Relaxed structures: LaSi2 on BeTe(110)

The contact is strained to fit the semiconductor's face, in one or more orientations, and the learned potential PET-MAD chose the terminations. DFT then relaxed each cell, with the semiconductor's middle held.

A periodic cell with two interfaces (Be62La36Si60Te69), relaxed in r2SCAN:
227
Lattice="-8.0047 5.6602 0 -4.0024 -11.3204 0 -3.0033 -0.008 46.9263" pbc="T T T"
Be -6.003 -8.49 0
Te -8.005 -7.075 0
Te -4.002 -7.075 0
Be -10.006 -2.83 0
Be -6.004 -2.83 0
Be -2.001 -2.83 0
Te -8.005 -1.415 0
Te -4.002 -1.415 0
Be -6.003 2.83 0
Te -8.005 4.245 0
Te -6.003 -9.905 2.001
Be -12.007 -5.66 2.001
Be -8.005 -5.66 2.001
Be -4.002 -5.66 2.001
Te -10.006 -4.245 2.001
Te -6.003 -4.245 2.001
Te -2.001 -4.245 2.001
Be -8.005 0 2.001
Be -4.002 0 2.001
Te -6.003 1.415 2.001
Be -6.003 -8.49 4.002
Te -8.005 -7.075 4.002
Te -4.002 -7.075 4.002
Be -10.006 -2.83 4.002
Be -6.003 -2.83 4.002
Be -2.001 -2.83 4.002
Te -8.005 -1.415 4.002
Te -4.002 -1.415 4.002
Be -6.003 2.83 4.002
Te -8.005 4.245 4.002
Te -6.003 -9.905 6.003
Be -12.007 -5.66 6.003
Be -8.005 -5.66 6.003
Be -4.002 -5.66 6.003
Te -10.006 -4.245 6.003
Te -6.003 -4.245 6.003
Te -2.001 -4.245 6.003
Be -8.005 0 6.003
Be -4.002 0 6.003
Te -6.004 1.415 6.003
Te -4.008 -1.417 7.944
Be -6.007 -8.505 8.035
Te -4.002 -7.071 8.005
Be -10.016 -2.808 7.956
Be -5.991 -2.833 7.978
Be -1.999 -2.805 7.968
Te -7.992 -1.418 8.008
Te -8.01 4.242 8.005
Te -8.008 -7.075 8.084
Be -6.01 2.815 8.057
Be -4.006 0.208 9.77
Te -10.044 -4.299 9.884
Be -7.888 0.094 9.934
Te -6.001 -9.827 10.038
Be -12.107 -5.662 10.018
Te -6.004 -4.318 9.951
Te -9.99 1.38 9.988
Be -3.985 -5.731 10.063
Te -5.986 1.531 10.111
Be -8.041 -5.66 10.178
Be -9.936 -2.619 11.493
Be -2.032 -2.428 11.467
Be -5.936 -2.703 11.685
Te -4.064 -1.268 11.675
Te -7.973 -1.416 12.059
Te -8.057 4.262 12.143
Te -3.794 -7.071 12.15
Te -8.3 -6.048 12.656
Te -6.789 -9.737 13.569
Te -4.829 -4.022 13.637
La -5.813 2.749 14.514
La -9.872 0.41 14.658
La -5.869 -6.904 14.773
La -11.861 -5.093 14.766
La -7.855 -3.28 14.821
La -3.829 -1.219 14.899
Si -6.874 -0.23 15.73
Si -10.81 -2.345 15.811
Si -8.84 3.337 15.771
Si -8.92 -5.951 15.933
Si -6.861 -9.77 16.14
Si -4.914 -4.063 16.222
Si -3.755 -6.102 16.996
Si -1.744 -0.441 17.046
Si -7.844 1.551 17.011
Si -7.919 -7.789 17.063
Si -9.863 -4.117 17.122
Si -5.959 -2.058 17.051
La -4.836 -8.824 18.227
La -10.871 -6.954 18.227
La -2.813 -3.189 18.215
La -8.856 -1.273 18.197
La -4.885 0.647 18.219
La -6.893 -5.056 18.254
Si -7.842 -7.892 19.421
Si -3.851 -5.994 19.376
Si -5.846 -2.219 19.406
Si -1.863 -0.329 19.407
Si -7.858 1.535 19.399
Si -9.868 -4.104 19.476
Si -5.838 -6.935 20.483
Si -11.866 -5.064 20.503
Si -7.859 -3.147 20.497
Si -3.853 -1.276 20.475
Si -9.853 0.589 20.483
Si -5.87 2.501 20.491
La -6.86 -9.77 21.687
La -8.853 -6.003 21.701
La -4.846 -4.112 21.675
La -10.862 -2.213 21.707
La -6.858 -0.336 21.694
La -8.857 3.433 21.687
Si -5.856 -6.943 22.814
Si -11.862 -5.052 22.833
Si -7.863 -3.17 22.824
Si -3.851 -1.28 22.802
Si -9.85 0.609 22.817
Si -5.859 2.484 22.822
Si -4.863 -8.824 23.983
Si -10.86 -6.943 23.98
Si -6.852 -5.058 23.97
Si -2.854 -3.164 23.967
Si -8.858 -1.279 23.984
Si -4.851 0.597 23.966
La -7.855 -7.892 25.093
La -3.853 -5.998 25.095
La -9.866 -4.107 25.111
La -5.854 -2.224 25.081
La -1.86 -0.333 25.095
La -7.855 1.548 25.111
Si -4.867 -8.814 26.314
Si -10.86 -6.936 26.309
Si -6.858 -5.067 26.298
Si -2.862 -3.152 26.297
Si -8.848 -1.28 26.316
Si -4.852 0.579 26.301
Si -4.865 -4.106 27.342
Si -6.863 -9.777 27.378
Si -8.86 -5.995 27.361
Si -10.85 -2.226 27.391
Si -6.857 -0.338 27.378
Si -8.857 3.444 27.362
La -5.856 -6.953 28.584
La -11.892 -5.022 28.575
La -7.847 -3.171 28.566
La -3.862 -1.271 28.59
La -9.874 0.61 28.56
La -5.829 2.462 28.561
Si -8.765 -6.119 29.72
Si -4.871 -4.113 29.709
Si -8.935 3.568 29.724
Si -6.846 -9.773 29.768
Si -10.943 -2.098 29.767
Si -6.792 -0.454 29.751
Si -9.868 -4.111 30.597
Si -7.86 1.557 30.581
Si -7.832 -7.98 31.005
Si -5.847 -2.317 31.003
Si -11.909 -0.256 30.993
Si -9.883 5.425 31.044
La -10.847 -6.955 31.861
La -10.834 2.523 31.905
La -6.908 -5.119 31.95
La -8.897 -1.23 31.993
La -4.908 0.511 31.986
La -12.839 -3.014 32.169
Te -9.799 -4.187 33.199
Te -7.962 1.614 33.254
Te -7.026 -7.017 34.707
Te -10.935 -1.136 34.723
Te -3.017 -1.42 34.812
Te -6.929 -1.506 34.872
Te -11.077 -6.952 35.171
Be -9.108 -2.617 35.16
Be -8.959 2.919 35.182
Be -9.014 -8.077 35.37
Be -4.95 -2.629 35.434
Be -7.034 -5.725 36.834
Te -13.025 -4.156 36.814
Be -10.975 -0.052 36.885
Be -7.006 -0.027 36.903
Te -4.99 1.389 36.887
Te -4.998 -4.351 36.992
Te -9.006 -4.221 36.969
Be -2.913 0.058 36.964
Te -9.008 1.377 37
Be -11.083 -5.511 37.09
Be -9.008 -8.49 38.939
Te -7.016 -7.085 38.897
Be -13.03 -2.882 38.87
Te -11.017 -1.444 38.914
Te -6.99 -1.418 38.922
Te -3 -1.427 38.909
Te -11.005 -7.077 38.965
Be -9 -2.817 38.955
Be -5 -2.839 38.95
Be -8.994 2.836 38.962
Be -11.008 -5.668 40.923
Be -7.006 -5.668 40.923
Te -13.009 -4.253 40.923
Te -9.007 -4.253 40.923
Te -5.004 -4.253 40.923
Be -11.008 -0.008 40.923
Be -7.006 -0.008 40.923
Be -3.003 -0.008 40.923
Te -9.007 1.407 40.923
Te -5.004 1.407 40.923
Be -9.007 -8.498 42.924
Te -11.008 -7.083 42.924
Te -7.006 -7.083 42.924
Be -13.009 -2.838 42.924
Be -9.007 -2.838 42.924
Be -5.005 -2.838 42.924
Te -11.008 -1.423 42.924
Te -7.006 -1.423 42.924
Be -9.007 2.822 42.924
Te -11.008 4.237 42.924
Be -11.008 -5.668 44.925
Be -7.006 -5.668 44.925
Te -13.009 -4.253 44.925
Te -9.007 -4.253 44.925
Te -5.005 -4.253 44.925
Be -11.008 -0.008 44.925
Be -7.006 -0.008 44.925
Be -3.003 -0.008 44.925
Te -9.007 1.407 44.925
Te -5.004 1.407 44.925
